Relaxed surfaces of CsTi2Al2F15 (R-3c)

Miller indices refer to the conventional cell with roughly a = 5.0 Å, c = 75.5 Å. A slab's termination, or an adsorbate's site, needn't be the most stable one. Unless it was free, the lattice is the bulk crystal's, which may come from another functional.

A (01-18) slab (20 Al, 10 Cs, 150 F and 20 Ti atoms), relaxed in r2SCAN with the first 40 atoms held:
200
Lattice="5.0989 0 0 0 28.119 0 0 0 35.9231" pbc="T T F"
Cs 0 6.663 16.21
F 2.861 13.692 16.21
Cs 0 20.722 16.21
F 2.237 27.752 16.21
F 4.758 11.201 16.716
F 0.341 25.26 16.716
F 4.104 3.974 16.976
F 0.995 18.034 16.976
F 3.023 8.568 17.143
F 2.075 22.627 17.143
F 3.626 1.304 17.483
F 1.473 15.364 17.483
Ti 0 2.62 17.587
Ti 0 16.679 17.587
F 1.469 3.63 17.722
F 3.63 17.69 17.722
F 1.131 1.057 18.02
F 1.119 12.881 17.969
Al 2.549 13.993 17.969
F 3.968 15.116 18.02
F 3.98 26.941 17.969
Al 2.549 28.053 17.969
F 1.418 10.42 18.41
F 3.681 24.479 18.41
Al 0 11.543 18.46
F 3.668 12.655 18.46
Al 0 25.602 18.46
F 1.431 26.714 18.46
F 1.08 7.846 18.708
F 4.018 21.905 18.708
Ti 2.549 8.856 18.842
Ti 2.549 22.916 18.842
F 4.022 10.172 18.947
F 1.077 24.232 18.947
F 4.625 2.909 19.287
F 0.474 16.968 19.287
F 3.544 7.502 19.453
F 1.554 21.562 19.453
F 2.891 0.275 19.713
F 2.208 14.335 19.713
Cs 0.433 12.569 7.681
Cs 4.665 26.629 7.681
F 4.893 6.52 7.779
F 0.206 20.579 7.779
F 2.329 3.331 8.314
F 2.77 17.391 8.314
F 0.451 0.753 8.825
F 4.648 14.813 8.825
F 2.995 12.376 9.108
F 2.104 26.435 9.108
Ti 0.201 6.175 9.444
F 1.731 7.123 9.415
Ti 4.898 20.235 9.444
F 3.368 21.182 9.415
F 3.764 5.027 9.626
F 1.335 19.086 9.626
Al 2.67 3.53 9.943
Al 2.428 17.589 9.943
F 4.148 2.532 10.033
F 0.951 16.592 10.033
F 1.183 4.732 10.102
F 3.916 18.791 10.102
F 3.721 0.053 10.442
F 1.378 14.113 10.442
Al 0.125 1.168 10.46
F 1.029 11.573 10.536
Al 4.974 15.227 10.46
F 4.07 25.632 10.536
F 1.576 2.239 10.6
F 4.593 7.319 10.617
F 3.523 16.298 10.6
F 0.506 21.378 10.617
Ti 2.495 12.558 10.873
Ti 2.604 26.618 10.873
F 3.986 13.794 11.066
F 1.113 27.853 11.066
F 3.428 11.158 11.451
F 1.67 25.217 11.451
F 2.973 3.97 11.707
F 2.126 18.03 11.707
Cs 2.335 8.498 12.142
Cs 2.764 22.557 12.142
F 4.831 1.479 12.234
F 0.268 15.539 12.234
F 2.11 13.027 12.731
F 2.989 27.086 12.731
F 1.441 5.74 12.846
F 3.658 19.8 12.846
F 0.481 10.538 13.117
F 4.618 24.597 13.117
F 1.174 3.146 13.509
Ti 2.58 4.523 13.521
F 3.937 5.703 13.537
F 3.924 17.205 13.509
Ti 2.519 18.582 13.521
F 1.162 19.763 13.537
F 1.444 0.652 13.965
Al 0.041 1.81 13.964
F 3.792 3.039 14.021
F 3.655 14.712 13.965
Al 5.058 15.87 13.964
F 1.307 17.098 14.021
F 3.896 12.25 14.398
F 1.203 26.309 14.398
F 3.972 0.517 14.469
Al 2.509 13.409 14.464
F 1.127 14.577 14.469
Al 2.589 27.469 14.464
F 3.639 9.664 14.631
F 1.46 23.723 14.631
Ti 5.07 10.723 14.819
Ti 0.028 24.782 14.819
F 1.406 12.075 14.976
F 3.692 26.134 14.976
F 2.158 4.888 15.23
F 2.941 18.947 15.23
F 0.991 9.366 15.39
F 4.108 23.425 15.39
F 0.375 2.132 15.713
F 4.724 16.192 15.713
Cs 2.598 4.774 20.2
F 0.303 11.859 20.22
Cs 2.501 18.833 20.2
F 4.796 25.918 20.22
F 2.191 9.321 20.737
F 2.908 23.381 20.737
F 1.575 2.128 20.914
F 3.524 16.187 20.914
F 0.454 6.604 21.158
F 4.645 20.664 21.158
F 3.968 13.516 21.452
F 1.131 27.576 21.452
Ti 2.565 0.799 21.586
Ti 2.534 14.859 21.586
F 4.024 1.834 21.74
F 1.075 15.894 21.74
F 3.687 10.974 21.942
F 1.412 25.034 21.942
Al 5.062 12.178 21.993
F 1.372 13.323 22.028
Al 0.037 26.237 21.993
F 3.727 27.383 22.028
F 3.869 8.451 22.475
Al 2.514 9.713 22.474
F 1.113 10.848 22.455
F 1.23 22.51 22.475
Al 2.585 23.772 22.474
F 3.986 24.908 22.455
F 3.698 5.819 22.787
Ti 5.088 6.95 22.834
F 1.401 19.879 22.787
Ti 0.011 21.009 22.834
F 1.361 8.35 22.948
F 3.738 22.409 22.948
F 2.054 1.155 23.265
F 3.045 15.215 23.265
F 1.074 5.744 23.597
F 4.025 19.804 23.597
F 4.635 12.568 23.678
F 0.464 26.628 23.678
F 2.846 10.053 24.197
F 2.253 24.113 24.197
Cs 4.843 2.646 24.493
Cs 0.256 16.705 24.493
F 4.582 7.321 24.787
F 0.517 21.381 24.787
F 1.272 13.955 25.04
F 3.827 28.015 25.04
F 0.949 11.303 25.383
F 4.15 25.362 25.383
F 1.147 0.373 25.734
F 1.339 8.799 25.688
Ti 5.001 12.984 25.658
F 3.951 14.433 25.734
F 3.76 22.859 25.688
Ti 0.098 27.043 25.658
F 3.407 11.844 25.933
F 1.691 25.903 25.933
F 3.369 4.882 25.968
Al 2.37 10.393 25.963
F 1.73 18.941 25.968
Al 2.729 24.452 25.963
Al 4.975 8.059 26.292
Al 0.124 22.118 26.292
F 3.99 9.446 26.353
F 1.109 23.505 26.353
F 1.021 4.513 26.894
F 4.077 18.573 26.894
F 3.63 7.139 27.142
F 1.469 21.199 27.142
Ti 2.366 5.624 27.213
Ti 2.733 19.683 27.213
F 0.99 7.005 27.254
F 0.353 12.946 27.345
F 4.109 21.065 27.254
F 4.746 27.005 27.345
F 1.927 10.284 27.581
F 3.172 24.343 27.581
F 2.872 5.097 28.777
F 2.227 19.156 28.777

A (01-12) slab (12 Al, 6 Cs, 90 F and 12 Ti atoms), relaxed in r2SCAN with the first 54 atoms held:
120
Lattice="5.0989 0 0 0 25.7038 0 0 0 30.7925" pbc="T T F"
F 1.554 9.525 12.577
F 0.995 22.377 12.577
Ti 2.549 1.894 12.826
Ti 0 14.746 12.826
F 4.018 0.892 13.013
F 3.63 13.744 13.013
F 4.787 5.162 13.203
F 2.861 18.013 13.203
F 4.018 9.431 13.392
F 3.63 22.283 13.392
Ti 2.549 8.429 13.58
Ti 0 21.281 13.58
F 1.554 0.798 13.829
F 0.995 13.65 13.829
F 1.077 7.146 13.891
F 1.473 19.998 13.891
F 2.891 2.952 14.462
F 3.681 7.079 14.478
F 4.758 15.804 14.462
F 3.968 19.931 14.478
Al 0 5.996 14.781
Al 2.549 18.848 14.781
F 1.431 4.94 15.128
F 2.075 9.234 15.104
F 1.119 17.792 15.128
F 0.474 22.086 15.104
Cs 0 11.335 15.396
Cs 2.549 24.187 15.396
F 4.625 0.584 15.688
F 3.98 4.878 15.665
F 3.023 13.436 15.688
F 3.668 17.73 15.665
Al 2.549 3.821 16.012
Al 0 16.673 16.012
F 1.131 2.739 16.314
F 0.341 6.865 16.331
F 1.418 15.591 16.314
F 2.208 19.717 16.331
F 3.626 2.671 16.902
F 4.022 15.523 16.902
F 4.104 9.02 16.963
F 3.544 21.871 16.963
Ti 0 1.388 17.213
Ti 2.549 14.24 17.213
F 1.469 0.386 17.4
F 1.08 13.238 17.4
F 2.237 4.656 17.59
F 0.312 17.508 17.59
F 1.469 8.925 17.779
F 1.08 21.777 17.779
Ti 0 7.923 17.966
Ti 2.549 20.775 17.966
F 4.104 0.292 18.216
F 3.544 13.144 18.216
F 2.982 21.255 7.217
F 4.911 8.529 7.48
F 1.021 22.266 8.644
F 2.247 5.858 8.915
F 1.721 9.686 8.862
Ti 2.51 21.355 8.885
Ti 0.187 8.79 9.158
F 4.054 20.113 9.314
F 3.737 7.794 9.729
F 1.402 19.973 9.7
F 3.366 22.618 9.731
Cs 4.714 0.811 9.846
F 4.581 10.277 9.877
F 0.366 3.393 10.185
F 2.138 16.321 10.175
F 1.14 7.667 10.299
Al 2.619 6.45 10.437
Al 5.034 19.28 10.565
F 4.076 5.479 10.786
F 3.675 18.235 10.765
Cs 2.412 11.928 10.858
F 2.142 1.113 11.217
F 0.399 13.994 11.24
F 1.515 5.377 11.403
F 1.067 18.257 11.389
Al 0.065 4.315 11.606
Al 2.522 17.057 11.643
F 4.7 20.378 11.823
F 3.664 3.235 11.954
F 2.925 7.36 12.007
F 4.014 16.116 11.972
F 1.059 3.125 12.601
F 1.501 15.993 12.643
F 3.597 6.676 18.149
F 4.04 19.544 18.192
F 1.085 6.554 18.82
F 2.174 15.309 18.786
F 1.435 19.434 18.838
F 0.399 2.292 18.969
Al 2.577 5.612 19.149
Al 5.034 18.354 19.187
F 4.032 4.413 19.403
F 3.584 17.293 19.39
F 4.7 8.675 19.553
F 2.957 21.556 19.575
Cs 2.687 10.741 19.934
F 1.424 4.434 20.027
F 1.023 17.19 20.007
Al 0.065 3.389 20.227
Al 2.48 16.219 20.356
F 3.959 15.003 20.493
F 2.961 6.349 20.618
F 4.733 19.276 20.607
F 0.518 12.392 20.916
Cs 0.385 21.858 20.947
F 1.733 0.051 21.061
F 3.697 2.697 21.093
F 1.362 14.875 21.064
F 1.045 2.556 21.478
Ti 4.912 13.88 21.634
Ti 2.589 1.314 21.908
F 3.378 12.983 21.93
F 2.852 16.811 21.878
F 4.078 0.404 22.149
F 0.188 14.14 23.312
F 2.117 1.414 23.576
